Relaxed surfaces of YZr4O9 (P1)

Miller indices refer to the conventional cell with roughly a = 5.3 Å, b = 6.2 Å, c = 6.4 Å, alpha = 80.7°, beta = 68.9°, gamma = 67.6°. A slab's termination, or an adsorbate's site, needn't be the most stable one. Unless it was free, the lattice is the bulk crystal's, which may come from another functional.

A (10-1) slab (27 O, 3 Y and 12 Zr atoms, net moment 0.8 μB), relaxed in RPBE with the first 14 atoms held:
42
Lattice="6.2128 0 0 3.0099 9.0295 0 0 0 23.6127" pbc="T T F"
O 6.03 7.385 10.843
O 0.448 0.096 10.879
O 3.345 1.793 11.1
O 3.485 5.363 11.13
Zr 8.463 7.302 11.616
Zr 5.429 1.693 11.723
O 5.925 3.723 11.832
Y 2.02 3.694 11.863
Zr 5.373 5.751 12.058
Zr 5.397 8.972 12.153
O 7.567 8.926 12.537
O 7.513 5.794 12.709
O 1.18 1.692 12.765
O 3.988 7.363 12.77
O 7.127 5.441 7.556
O 4.171 3.673 7.892
O 1.487 1.708 8.019
O 4.404 7.177 8.148
O 3.991 0.035 8.345
Zr 6.5 3.631 8.401
Y 0.078 0.066 8.675
Zr 6.385 6.975 8.66
Zr 3.355 2.039 8.875
Zr 3.567 5.366 9.02
O 5.486 2.087 9.555
O 2.09 3.784 9.553
O 5.557 5.201 9.598
O 8.381 6.998 9.566
O 4.808 2.153 13.771
O 2.492 3.731 14.05
O 5.239 5.432 14.163
O 5.511 8.994 14.312
Zr 4.479 0.441 14.852
Zr 1.5 1.94 14.89
Zr 7.498 5.384 14.91
O 7.922 7.38 15.005
Y 4.002 7.31 15.09
Zr 4.388 3.785 15.194
O 0.208 0.475 15.602
O 6.484 3.474 15.624
O 3.36 1.946 15.936
O 3.168 5.319 15.945

A (10-1) slab (27 O, 3 Y and 12 Zr atoms, net moment 0.8 μB), relaxed in RPBE with the first 26 atoms held:
42
Lattice="6.2128 0 0 3.0099 9.0295 0 0 0 23.6127" pbc="T T F"
O 3.36 1.946 6.427
O 3.168 5.319 6.418
O 6.484 3.474 6.738
O 0.208 0.475 6.761
Zr 4.388 3.785 7.169
Y 4.002 7.31 7.273
O 7.922 7.38 7.358
Zr 4.479 0.441 7.51
Zr 1.5 1.94 7.473
Zr 7.498 5.384 7.453
O 5.511 8.994 8.051
O 5.239 5.432 8.2
O 2.492 3.731 8.313
O 4.808 2.153 8.592
O 1.18 1.692 9.598
O 3.988 7.363 9.593
O 7.513 5.794 9.653
O 7.567 8.926 9.826
Zr 5.397 8.972 10.21
Zr 5.373 5.751 10.304
Y 2.02 3.694 10.499
O 5.925 3.723 10.531
Zr 5.429 1.693 10.64
Zr 8.463 7.302 10.747
O 3.485 5.363 11.233
O 3.345 1.793 11.263
O 0.447 0.038 11.513
O 6.113 7.449 11.504
O 5.574 5.23 12.732
O 5.498 2.082 12.796
O 2.102 3.789 12.81
O 8.392 6.981 12.812
Zr 3.585 5.375 13.335
Zr 3.363 2.042 13.486
Y 0.087 0.06 13.7
Zr 6.404 6.986 13.7
Zr 6.507 3.638 13.948
O 4.003 0.039 14.028
O 4.42 7.181 14.211
O 1.496 1.716 14.341
O 4.194 3.677 14.455
O 7.11 5.439 14.811

A (10-1) slab with H added as an adsorbate (1 H, 27 O, 3 Y and 12 Zr atoms, net moment 1.7 μB), relaxed in RPBE with the first 25 atoms held:
43
Lattice="6.2128 0 0 3.0099 9.0295 0 0 0 23.6127" pbc="T T F"
O 7.127 5.441 6.306
O 4.171 3.673 6.642
O 1.487 1.708 6.769
O 4.404 7.177 6.898
O 3.991 0.035 7.095
Zr 6.5 3.631 7.151
Y 0.078 0.066 7.425
Zr 6.385 6.975 7.41
Zr 3.355 2.039 7.625
Zr 3.567 5.366 7.77
O 5.486 2.087 8.305
O 2.09 3.784 8.303
O 5.557 5.201 8.348
O 8.381 6.998 8.316
O 0.448 0.096 9.629
O 6.03 7.385 9.593
O 3.345 1.793 9.85
O 3.485 5.363 9.88
Zr 8.463 7.302 10.366
Zr 5.429 1.693 10.473
Y 2.02 3.694 10.613
O 5.925 3.723 10.582
Zr 5.373 5.751 10.808
Zr 5.397 8.972 10.903
O 7.567 8.926 11.287
O 7.518 5.787 11.484
O 1.179 1.648 11.63
O 3.973 7.393 11.554
O 4.789 2.156 12.511
O 2.464 3.737 12.818
O 5.195 5.366 12.855
O 5.55 8.975 13.106
Zr 4.516 0.427 13.58
Zr 1.498 1.944 13.699
Zr 7.455 5.432 13.697
O 8.045 7.394 13.676
Zr 4.352 3.759 13.943
Y 4.103 7.272 13.866
O 0.216 0.508 14.409
O 6.461 3.523 14.407
O 3.382 1.941 14.699
O 3.148 5.294 14.702
H 6.045 6.348 14.979

A (10-1) slab (27 O, 3 Y and 12 Zr atoms, net moment 0.8 μB), relaxed in RPBE with the first 25 atoms held:
42
Lattice="6.2128 0 0 3.0099 9.0295 0 0 0 23.6127" pbc="T T F"
O 7.127 5.441 6.306
O 4.171 3.673 6.642
O 1.487 1.708 6.769
O 4.404 7.177 6.898
O 3.991 0.035 7.095
Zr 6.5 3.631 7.151
Y 0.078 0.066 7.425
Zr 6.385 6.975 7.41
Zr 3.355 2.039 7.625
Zr 3.567 5.366 7.77
O 5.486 2.087 8.305
O 2.09 3.784 8.303
O 5.557 5.201 8.348
O 8.381 6.998 8.316
O 0.448 0.096 9.629
O 6.03 7.385 9.593
O 3.345 1.793 9.85
O 3.485 5.363 9.88
Zr 8.463 7.302 10.366
Zr 5.429 1.693 10.473
Y 2.02 3.694 10.613
O 5.925 3.723 10.582
Zr 5.373 5.751 10.808
Zr 5.397 8.972 10.903
O 7.567 8.926 11.287
O 7.526 5.78 11.456
O 1.183 1.66 11.618
O 3.955 7.39 11.56
O 4.795 2.155 12.514
O 2.499 3.731 12.808
O 5.248 5.432 12.911
O 5.535 8.973 13.089
Zr 4.491 0.44 13.6
Zr 1.515 1.932 13.684
Zr 7.511 5.381 13.659
O 7.934 7.375 13.761
Zr 4.394 3.786 13.942
Y 4.012 7.314 13.852
O 0.215 0.472 14.379
O 6.489 3.475 14.383
O 3.391 1.944 14.703
O 3.182 5.312 14.705

A (110) slab (27 O, 3 Y and 12 Zr atoms, net moment 1 μB), relaxed in r2SCAN+rVV10 with the first 14 atoms held:
42
Lattice="6.2446 0 0 0.8555 6.2649 0 0 0 27.4689" pbc="T T F"
O 4.398 1.545 12.01
Zr 5.948 2.925 12.238
O 6.699 5.006 12.162
O 1.812 2.584 12.413
O 2.48 0.155 13.141
Zr 2.357 4.49 13.156
O 4.547 4.089 13.606
Y 5.582 6.256 13.649
O 5.959 1.915 14.196
Zr 1.68 1.388 14.552
O 1.348 5.685 14.607
O 2.424 3.283 15.008
O 3.762 0.996 15.379
Zr 4.517 3.014 15.459
O 4.007 5.651 7.357
O 5.007 2.733 7.843
Zr 4.108 0.842 8.106
O 6.118 0.459 8.375
O 1.487 4.175 8.727
Zr 0.484 2.401 8.946
Y 3.731 4.208 8.945
O 2.668 1.926 9.221
O 4.946 6.113 9.897
Zr 0.748 5.482 10.103
O 5.691 3.616 10.247
O 0.546 1.24 10.728
O 2.749 5.183 10.917
Zr 2.644 0.912 11.131
O 6.289 3.673 16.276
O 1.452 0.823 16.586
Zr 1.494 5.029 16.58
O 3.578 4.713 16.852
O 4.476 2.26 17.418
Zr 3.394 0.456 17.589
O 6.393 6.228 17.873
Y 0.392 2.136 18.152
O 1.578 4.129 18.573
Zr 3.666 3.548 18.792
O 2.491 1.732 18.858
O 4.234 5.506 19.335
Zr 6.169 4.942 19.532
O 5.38 3.098 19.91

A (112) slab (36 O, 4 Y and 16 Zr atoms, net moment 1.6 μB), relaxed in r2SCAN+rVV10 with the first 26 atoms held:
56
Lattice="6.323 0 0 -2.522 9.2424 0 0 0 26.1928" pbc="T T F"
O 2.936 7.473 10.913
O 5.787 1.81 10.969
O 2.473 4.172 11.072
O -0.217 5.681 11.161
Zr 0.511 3.564 11.583
Zr 4.005 5.763 11.635
Y 0.648 7.675 11.618
Zr 3.677 2.163 11.809
Zr 0.098 0.033 11.917
O 4.79 3.813 12.247
O 4.257 0.258 12.328
O 1.698 1.893 12.414
O -1.425 7.477 12.705
O 3.153 5.447 13.488
O 0.613 3.877 13.831
O 0.942 7.456 13.887
O 0.15 0.576 13.99
O 3.783 2.085 14.08
Y 4.648 4.079 14.537
Zr 1.989 9.21 14.502
Zr 1.682 2.166 14.554
Zr -1.168 7.809 14.728
Zr 1.576 5.679 14.836
O 2.467 0.217 15.166
O -0.588 5.904 15.247
O 3.177 7.539 15.333
O 4.193 3.428 7.769
O 1.281 1.489 8.022
O 1.797 5.605 8.058
O 2.053 9.158 8.225
O -1.501 7.647 8.266
Y 5.511 1.947 8.632
Zr 2.419 0.1 8.771
Zr 2.839 7.281 8.778
Zr 2.664 3.834 8.888
Zr -0.266 5.773 8.987
O 0.4 3.789 9.423
O 0.789 7.415 9.446
O 4.004 5.443 9.512
O 3.34 1.906 9.794
O -0.811 9.078 10.637
O 2.569 3.949 15.631
O 0.929 1.978 16.453
O 4.4 0.044 16.819
O 5.055 3.839 16.76
O 1.57 6.155 16.816
O -1.048 7.642 17
Zr 5.38 1.821 17.427
Y 2.212 0.455 17.511
Zr -0.419 5.566 17.451
Zr 3.172 7.735 17.475
Zr 2.677 4.168 17.677
O 3.383 2.302 18.133
O 3.876 5.765 18.202
O 0.124 0.23 18.334
O 0.856 4.302 18.447

A (112) slab (36 O, 4 Y and 16 Zr atoms, net moment 1.9 μB), relaxed in r2SCAN+rVV10 with the first 23 atoms held:
56
Lattice="6.323 0 0 -2.522 9.2424 0 0 0 26.6314" pbc="T T F"
Zr 1.989 9.21 11.239
Zr 1.682 2.166 11.292
Y 4.648 4.079 11.274
Zr -1.168 7.809 11.465
Zr 1.576 5.679 11.574
O 2.467 0.217 11.903
O -0.588 5.904 11.985
O 3.177 7.539 12.07
O 2.575 3.881 12.361
O 0.83 1.851 13.144
O 4.613 0.281 13.488
O 4.943 3.86 13.544
O 1.628 6.222 13.647
O -1.062 7.731 13.736
Y 2.325 0.483 14.193
Zr -0.334 5.614 14.158
Zr 3.16 7.813 14.21
Zr 2.832 4.213 14.384
Zr 5.576 2.083 14.492
O 3.945 5.863 14.822
O 3.412 2.308 14.903
O 0.854 3.943 14.989
O 0.252 0.285 15.28
O 5.722 1.947 7.794
O 2.849 7.373 7.85
O 2.488 4.189 7.914
O -0.312 5.582 7.862
Y 0.664 7.539 8.334
Zr 0.495 3.599 8.434
Zr 3.915 5.723 8.426
Zr 3.674 2.213 8.539
Zr 3.728 9.229 8.681
O 4.128 0.259 9.034
O 4.795 3.842 9.095
O 1.668 1.922 9.151
O -1.386 7.645 9.398
O 3.261 5.541 10.308
O 0.649 3.918 10.535
O 0.941 7.437 10.611
O 0.108 0.656 10.75
O 3.755 2.089 10.809
O 2.404 7.648 16.112
O -0.091 6.185 16.176
O 2.724 0.258 16.376
O 5.543 2.445 16.468
O 2.948 4.067 16.64
Zr 3.508 2.005 17.056
Zr 0.718 4.245 17.213
Zr 0.313 0.533 17.324
Y 3.924 5.983 17.262
Zr 0.776 7.614 17.299
O 1.494 2.193 17.828
O -1.352 8.005 17.896
O 4.739 0.543 18.045
O -0.92 4.614 18.142
O 1.71 5.982 18.113

A (2-11) slab (54 O, 6 Y and 24 Zr atoms, net moment 4 μB), relaxed in r2SCAN+rVV10 with the first 33 atoms held:
84
Lattice="9.435 0 0 -2.3576 9.2857 0 0 0 27.3873" pbc="T T F"
O 0.664 3.827 11.544
Zr 5.572 6.54 11.474
O 4.59 8.596 11.491
Zr -0.485 5.689 11.601
O -1.794 7.35 11.949
Y 2.698 4.647 12.268
O 7.682 1.613 12.599
O 4.939 4.918 12.706
Zr 6.323 3.328 12.842
Zr 0.156 2.359 12.862
O 1.144 0.555 12.955
O 1 5.984 13.002
O 2.378 8.41 12.985
O 8.175 4.325 13.255
Zr 3.294 0.743 13.421
O 2.312 2.799 13.438
O 5.464 7.316 13.491
Zr 4.314 9.178 13.548
O 5.363 1.553 13.896
Y -1.937 8.136 14.215
O 3.047 5.102 14.546
O 0.303 8.407 14.653
Zr 4.955 5.847 14.809
Zr 1.687 6.817 14.789
O 8.157 0.187 14.949
O 0.1 2.613 14.932
O 5.943 4.044 14.902
O 3.539 7.814 15.201
O 3.186 1.519 15.438
Zr 8.093 4.232 15.368
O 7.111 6.288 15.385
Zr 2.036 3.381 15.495
O 0.727 5.041 15.843
O 7.722 5.576 7.552
O 2.269 6.588 8.344
Y 0.007 6.724 8.3
O 4.982 3.647 8.557
Zr 6.94 4.57 8.937
O 8.08 2.792 9.008
Zr 3.6 5.379 9.03
O -1.363 8.222 9.031
O 2.158 1.517 9.251
O 5.446 6.176 9.417
O 5.274 0.371 9.471
Zr 0.667 3.053 9.578
O -0.237 5.066 9.642
Zr 4.086 2.112 9.674
O 2.858 3.829 10.177
Y 7.261 1.213 10.343
O 0.599 7.412 10.603
Zr -0.868 9.147 10.607
O 0.047 1.364 10.743
O 3.394 6.348 10.947
Zr 2.43 8.23 10.88
O 5.571 2.492 11.085
O 6.982 4.937 11.073
O 3.406 0.689 11.337
Y 5.203 2.308 16.15
O -1.628 8.786 16.363
O 7.453 2.588 16.594
Zr 8.786 1.002 16.763
O 3.618 3.774 16.789
O 4.863 6.139 16.821
O 1.459 7.588 16.801
Zr 0.209 9.225 17.015
O 1.266 1.965 17.081
Zr 3.552 7.823 17.301
O 8.036 5.017 17.383
Zr 6.922 6.872 17.533
O 5.052 0.481 17.614
O 5.502 8.568 17.622
Y 0.679 5.853 18.067
O -0.731 7.478 18.268
O 5.615 3.052 18.374
Zr 4.321 4.813 18.461
O 2.929 6.327 18.617
Zr 7.685 3.491 18.732
O 8.753 1.791 18.768
O 2.656 0.76 18.916
Zr 1.335 2.603 19.029
O 6.088 5.656 18.995
Zr 4.451 1.634 19.25
O 0.106 4.191 19.477
O 3.265 3.314 19.62

A (2-11) slab (54 O, 6 Y and 24 Zr atoms, net moment 2.8 μB), relaxed in r2SCAN+rVV10 with the first 33 atoms held:
84
Lattice="9.435 0 0 -2.3576 9.2857 0 0 0 27.3873" pbc="T T F"
O 0.664 3.827 11.544
Zr 5.572 6.54 11.474
O 4.59 8.596 11.491
Zr -0.485 5.689 11.601
O -1.794 7.35 11.949
Y 2.698 4.647 12.268
O 7.682 1.613 12.599
O 4.939 4.918 12.706
Zr 6.323 3.328 12.842
Zr 0.156 2.359 12.862
O 1.144 0.555 12.955
O 1 5.984 13.002
O 2.378 8.41 12.985
O 8.175 4.325 13.255
Zr 3.294 0.743 13.421
O 2.312 2.799 13.438
O 5.464 7.316 13.491
Zr 4.314 9.178 13.548
O 5.363 1.553 13.896
Y -1.937 8.136 14.215
O 3.047 5.102 14.546
O 0.303 8.407 14.653
Zr 4.955 5.847 14.809
Zr 1.687 6.817 14.789
O 8.157 0.187 14.949
O 0.1 2.613 14.932
O 5.943 4.044 14.902
O 3.539 7.814 15.201
O 3.186 1.519 15.438
Zr 8.093 4.232 15.368
O 7.111 6.288 15.385
Zr 2.036 3.381 15.495
O 0.727 5.041 15.843
O 7.749 5.636 7.591
Y 0.027 6.796 8.37
O 4.987 3.699 8.576
O 2.331 6.977 8.769
Zr 6.938 4.591 8.931
O 8.1 2.823 9.012
O -1.35 8.278 9.038
Zr 3.598 5.455 9.074
O 2.151 1.591 9.226
O 5.303 0.452 9.439
O 5.446 6.221 9.406
Zr 0.682 3.072 9.588
O -0.176 5.092 9.647
Zr 4.094 2.142 9.677
O 2.843 3.891 10.153
Y 7.265 1.227 10.352
O 0.537 7.437 10.692
Zr 2.438 8.186 10.727
Zr -0.863 9.16 10.651
O 0.061 1.411 10.757
O 3.437 6.343 11.03
O 5.577 2.52 11.089
O 6.99 4.944 11.052
O 3.409 0.712 11.312
Y 5.203 2.311 16.139
O -1.631 8.774 16.365
O 7.453 2.59 16.602
Zr 8.802 1.02 16.744
O 3.622 3.786 16.781
O 4.857 6.159 16.818
O 1.49 7.558 16.781
Zr 0.208 9.209 17.009
O 1.284 1.938 17.073
Zr 3.593 7.863 17.314
O 8.043 5.022 17.39
Zr 6.938 6.869 17.524
O 5.076 0.477 17.622
O 5.507 8.584 17.633
Y 0.694 5.84 18.067
O -0.706 7.48 18.253
O 5.618 3.064 18.373
Zr 4.323 4.822 18.454
O 2.949 6.362 18.608
Zr 7.694 3.487 18.73
O 8.769 1.792 18.758
O 2.672 0.759 18.906
Zr 1.343 2.605 19.016
O 6.087 5.672 18.988
Zr 4.455 1.647 19.25
O 0.112 4.187 19.484
O 3.268 3.323 19.616

A (122) slab (45 O, 5 Y and 20 Zr atoms, net moment 1.4 μB), relaxed in r2SCAN+rVV10 with the first 24 atoms held:
70
Lattice="7.9921 0 0 3.7667 9.0562 0 0 0 26.7638" pbc="T T F"
O 5.753 0.447 11.433
Zr 5.262 7.894 11.35
O 4.316 6.008 11.52
O 8.986 3.059 11.579
Zr 7.365 1.624 12.044
Zr 4.717 3.929 12.363
O 3.212 2.428 12.725
O 3.666 8.355 12.809
O 8.592 5.294 13.023
Zr 10.428 6.676 12.952
Y 4.263 0.52 13.16
O 5.777 2.299 13.413
O 6.243 7.989 13.398
O 3.087 4.829 13.515
Zr 9.421 3.451 13.707
O 5.687 5.061 13.789
O 8.475 1.566 13.877
O 8.92 7.673 13.935
Zr 7.299 6.238 14.4
Zr 4.65 8.543 14.72
O 3.146 7.042 15.082
O 7.825 3.913 15.166
Zr 6.595 2.234 15.309
O 4.759 0.852 15.38
Zr 8.544 3.486 7.938
O 6.933 2.181 8.141
O 7.539 7.976 8.127
O 4.55 5.03 8.377
Zr 6.243 6.59 8.39
Y 8.051 0.268 8.475
O 1.67 1.956 8.555
O 7.048 4.708 8.626
O 10.243 7.869 8.875
O 9.597 4.838 9.014
Zr 5.375 3.269 9.119
O 4.387 1.506 9.322
O 4.707 7.487 9.388
Zr 3.16 5.978 9.614
Zr 8.54 8.473 9.838
O 6.953 6.822 10.428
Zr 2.515 2.009 10.466
O 3.672 3.769 10.463
O 0.658 0.646 10.641
Y 8.125 4.968 10.793
O 6.289 3.441 10.986
O 9.671 6.631 11.04
O 3.115 0.181 11.147
O 2.442 3.333 15.616
Y 4.043 5.109 15.636
O 5.767 6.859 15.773
O 7.279 0.403 15.857
O 1.886 0.503 16.15
O 8.325 6.34 16.152
Zr 9.41 8.146 16.224
O 5.076 3.244 16.289
Zr 3.497 1.713 16.911
Zr 8.974 4.026 17.087
O 7.324 2.53 17.401
O 2.471 5.325 17.475
O 7.78 8.563 17.456
Zr 6.688 6.841 17.617
Y 0.47 0.649 17.828
O 5.013 5.398 17.818
O 1.84 2.419 18.024
O 10.492 8.153 18.019
Zr 5.816 3.608 18.289
O 7.521 5.04 18.282
O 4.585 2.103 18.54
Zr 3.526 6.557 18.667
O 5.173 7.838 18.655

A (110) slab (54 O, 6 Y and 24 Zr atoms, net moment 4 μB), relaxed in r2SCAN+rVV10 with the first 30 atoms held:
84
Lattice="6.2446 0 0 1.711 12.5298 0 0 0 28.3803" pbc="T T F"
O 4.398 1.545 12.01
O 5.253 7.81 12.01
Zr 5.948 2.925 12.238
O 6.699 5.006 12.162
Zr 6.803 9.19 12.238
O 7.554 11.271 12.162
O 1.812 2.584 12.413
O 2.668 8.849 12.413
O 2.48 0.155 13.141
O 3.336 6.42 13.141
Zr 2.357 4.49 13.156
Zr 3.212 10.755 13.156
O 4.547 4.089 13.606
Y 5.582 6.256 13.649
O 5.403 10.354 13.606
Y 6.438 12.521 13.649
O 5.959 1.915 14.196
O 6.814 8.18 14.196
Zr 1.68 1.388 14.552
O 1.348 5.685 14.607
Zr 2.535 7.653 14.552
O 2.203 11.949 14.607
O 2.424 3.283 15.008
O 3.28 9.548 15.008
O 3.762 0.996 15.379
O 4.618 7.261 15.379
Zr 4.517 3.014 15.459
Zr 5.372 9.278 15.459
O 6.26 3.636 16.37
O 7.115 9.9 16.37
O 4.829 11.962 7.353
O 5.879 9.082 7.761
O 4.979 2.792 7.866
Zr 4.096 0.871 8.092
Zr 5.029 7.278 8.155
O 6.982 6.735 8.335
O 6.103 0.495 8.359
O 2.328 10.472 8.734
O 1.495 4.198 8.751
Zr 0.478 2.414 8.946
Zr 1.317 8.674 8.938
Y 4.572 10.51 8.945
Y 3.712 4.153 9.105
O 2.654 1.941 9.226
O 3.53 8.242 9.246
O 4.903 6.058 9.818
O 5.791 12.4 9.881
Zr 6.968 5.511 10.101
Zr 7.831 11.756 10.1
O 5.689 3.613 10.261
O 6.539 9.907 10.254
O 0.541 1.25 10.72
O 1.408 7.495 10.731
O 2.746 5.175 10.948
O 3.601 11.46 10.921
Zr 2.636 0.914 11.136
Zr 3.505 7.179 11.122
Zr 2.37 11.245 16.513
O 1.438 0.777 16.619
Zr 1.491 4.897 16.588
O 2.322 7.099 16.592
O 3.68 4.742 16.826
O 4.454 10.93 16.838
O 4.488 2.236 17.444
O 5.288 8.538 17.417
Zr 3.344 0.502 17.529
Zr 4.213 6.732 17.552
O 7.135 12.352 17.614
O 6.365 6.269 17.933
Y 1.243 8.371 18.146
Y 0.347 1.923 18.487
O 2.443 10.466 18.56
Zr 3.509 3.566 18.689
Zr 4.465 9.812 18.749
O 1.555 4.243 18.777
O 2.519 1.761 18.912
O 3.329 8.06 18.903
O 5.106 11.779 19.221
O 4.19 5.544 19.26
Zr 7.126 11.502 19.492
Zr 6.136 5.097 19.613
O 6.275 9.5 19.674
O 5.326 3.289 19.752
O 6.234 0.527 20.147

A (02-1) slab (45 O, 5 Y and 20 Zr atoms, net moment 3 μB), relaxed in r2SCAN+rVV10 with the first 23 atoms held:
70
Lattice="5.1814 0 0 -1.6538 13.1094 0 0 0 27.5429" pbc="T T F"
O 1.317 1.1 11.752
Zr 3.371 12.483 11.958
Zr 0.549 3.038 12.254
O 4.002 1.23 12.359
O 1.666 4.978 12.672
O -0.65 8.756 12.868
Zr 0.662 6.987 13.015
Y 0.704 10.515 13.172
O 2.002 8.622 13.298
O 2.219 12.043 13.725
O -0.465 12.44 13.684
Zr 2.587 0.806 13.833
O 4.425 3.589 13.786
O 1.793 2.702 14.04
O 4.254 6.359 14.263
Zr 2.781 4.632 14.469
Zr 3.486 8.296 14.765
O 1.757 6.488 14.871
O -0.578 10.236 15.184
O 3.941 0.906 15.379
Zr 3.599 12.246 15.526
Y 0.114 2.664 15.683
O 1.412 0.771 15.809
O -0.468 7.997 7.672
O 2.354 11.236 7.992
Zr 3.698 9.606 8.218
Y 0.006 0.011 8.282
O -0.302 11.217 8.274
O 4.358 2.047 8.77
O 4.202 5.451 8.912
O 1.498 5.558 8.949
O 1.859 0.757 8.972
Zr 0.205 3.885 9.008
Zr 0.268 7.119 9.337
O 2.086 9.022 9.365
Zr 1.136 10.957 9.663
O -0.504 9.185 9.987
O 2.386 12.795 10.157
Zr 2.98 1.604 10.285
O 1.679 3.316 10.42
Y 2.838 5.277 10.652
O 4.308 3.553 10.892
O 1.691 7.202 11.125
O -0.816 6.807 11.205
Zr 3.12 8.643 11.34
O -0.13 11.501 11.287
O 2.38 10.58 11.506
O 1.626 4.256 16.217
O 4.145 4.635 16.201
Zr 0.363 6.111 16.349
O 2.136 8.805 16.286
O -0.479 7.957 16.591
O 2.014 11.648 16.764
Zr 0.552 9.933 17.051
O -0.483 11.837 17.325
Zr 2.697 0.441 17.452
O 3.661 2.398 17.536
Zr 2.969 4.315 17.999
O 1.575 6.16 18.089
Y 3.042 8.02 18.169
O 4.161 6.06 18.38
O -0.727 9.609 18.634
O 1.829 9.816 18.742
Zr 3.223 11.237 18.733
O 4.28 0.153 18.773
O 1.657 0.932 19.011
Zr -0.011 1.997 19.072
O 1.467 3.674 19.211
Zr 0.343 5.284 19.619
O 4.163 3.818 19.702

A (02-1) slab (45 O, 5 Y and 20 Zr atoms, net moment 1 μB), relaxed in r2SCAN+rVV10 with the first 23 atoms held:
70
Lattice="5.1814 0 0 -1.6538 13.1094 0 0 0 27.5429" pbc="T T F"
O 1.317 1.1 11.752
Zr 3.371 12.483 11.958
Zr 0.549 3.038 12.254
O 4.002 1.23 12.359
O 1.666 4.978 12.672
O -0.65 8.756 12.868
Zr 0.662 6.987 13.015
Y 0.704 10.515 13.172
O 2.002 8.622 13.298
O 2.219 12.043 13.725
O -0.465 12.44 13.684
Zr 2.587 0.806 13.833
O 4.425 3.589 13.786
O 1.793 2.702 14.04
O 4.254 6.359 14.263
Zr 2.781 4.632 14.469
Zr 3.486 8.296 14.765
O 1.757 6.488 14.871
O -0.578 10.236 15.184
O 3.941 0.906 15.379
Zr 3.599 12.246 15.526
Y 0.114 2.664 15.683
O 1.412 0.771 15.809
O -0.473 7.994 7.669
O 2.353 11.231 7.991
Zr 3.699 9.605 8.218
Y 0.004 0.007 8.283
O -0.302 11.219 8.276
O 4.354 2.046 8.753
O 4.196 5.447 8.912
O 1.856 0.767 8.966
Zr 0.196 3.879 9.014
O 1.492 5.553 8.95
Zr 0.263 7.114 9.335
O 2.088 9.019 9.365
Zr 1.136 10.952 9.665
O -0.503 9.185 9.986
O 2.384 12.795 10.155
Zr 2.977 1.605 10.286
O 1.676 3.314 10.417
Y 2.832 5.275 10.657
O 4.302 3.545 10.882
O 1.685 7.201 11.124
O -0.82 6.808 11.2
Zr 3.118 8.64 11.338
O -0.129 11.5 11.285
O 2.381 10.578 11.504
O 1.64 4.243 16.202
O 4.106 4.648 16.168
O 2.154 8.839 16.271
Zr 0.384 6.029 16.434
O -0.461 7.945 16.578
O 2.029 11.651 16.805
Zr 0.536 9.912 17.043
O -0.499 11.819 17.296
Zr 2.687 0.466 17.492
O 3.682 2.358 17.544
Zr 3.076 4.302 18.027
O 1.611 6.154 18.124
Y 3.05 8.022 18.157
O 4.125 6.139 18.509
O -0.751 9.64 18.625
O 1.817 9.835 18.74
Zr 3.186 11.273 18.677
O 4.259 0.138 18.854
O 1.633 0.815 19.059
Zr 0.041 2.027 19.053
O 1.572 3.582 19.249
Zr 0.361 5.161 19.533
O 4.177 3.743 19.828

A (2-11) slab (54 O, 6 Y and 24 Zr atoms, net moment 1.7 μB), relaxed in r2SCAN+rVV10 with the first 30 atoms held:
84
Lattice="9.435 0 0 -2.3576 9.2857 0 0 0 26.6634" pbc="T T F"
O 7.478 0.372 11.226
Y 0.177 6.955 11.544
O 5.161 3.921 11.875
O 2.418 7.227 11.982
Zr 7.07 4.667 12.138
Zr 3.801 5.637 12.118
O 8.058 2.864 12.231
O 2.214 1.432 12.261
O -1.521 8.292 12.278
O 5.654 6.633 12.531
Zr 0.773 3.052 12.697
O -0.21 5.107 12.714
O 5.3 0.339 12.767
Zr 4.15 2.2 12.824
O 2.842 3.861 13.172
Y 7.334 1.158 13.491
O 0.525 7.41 13.822
O 0.14 1.43 13.929
Zr 2.434 8.156 14.085
Zr -0.834 9.125 14.065
O 5.636 2.495 14.225
O 7.014 4.921 14.208
O 3.422 6.352 14.178
O 3.376 0.837 14.478
Zr 5.572 6.54 14.644
O 0.664 3.827 14.714
O 4.59 8.596 14.661
Zr -0.485 5.689 14.771
O -1.794 7.35 15.119
Y 2.698 4.647 15.438
Y -2.16 9.1 7.754
O 2.524 6.021 7.907
O 2.3 0.134 8.171
O 8.125 1.261 8.198
O 5.572 5.146 8.274
Zr 4.415 6.843 8.368
Zr 1.188 7.727 8.375
O -0.367 3.903 8.497
O 2.798 2.811 8.698
O 3.069 8.567 8.66
Zr 7.617 5.406 8.817
O 6.552 7.469 8.914
Zr 1.576 4.438 8.98
O 0.311 6.206 9.405
Y 4.755 3.544 9.62
Zr 8.445 2.206 9.828
O 0.415 0.445 10.001
Zr 2.345 1.223 10.007
O 6.969 3.663 9.978
O 0.955 8.659 10.35
O 3.047 4.82 10.392
O 4.448 7.2 10.407
O 0.89 3.032 10.582
O 4.431 1.632 10.701
O 7.56 6.112 10.775
Zr 3.074 8.843 10.764
Zr 6.396 8.047 10.93
O 7.659 1.701 15.705
O 4.928 4.898 15.904
O 1.266 0.509 16.106
Zr 0.12 2.315 16.071
Zr 6.276 3.243 16.062
O 1.112 5.979 16.111
O 2.276 8.406 16.165
O 8.184 4.213 16.335
O 2.327 2.783 16.521
O 5.558 7.259 16.612
Zr 4.368 9.117 16.812
Zr 3.359 0.851 16.884
O 5.333 1.532 16.91
Y -1.89 8.12 17.415
O 8.343 0.252 17.786
Zr 1.718 6.919 17.813
O 3.122 5.022 17.854
Zr 5.079 5.814 17.894
O 0.353 8.402 17.926
O 0.143 2.928 18.046
O 6.185 4.061 18.004
O 3.626 7.563 18.249
Zr -1.193 4.839 18.317
Zr 2.022 3.406 18.469
O 3.008 1.777 18.731
O 6.94 6.393 18.762
O 0.704 5.43 18.923
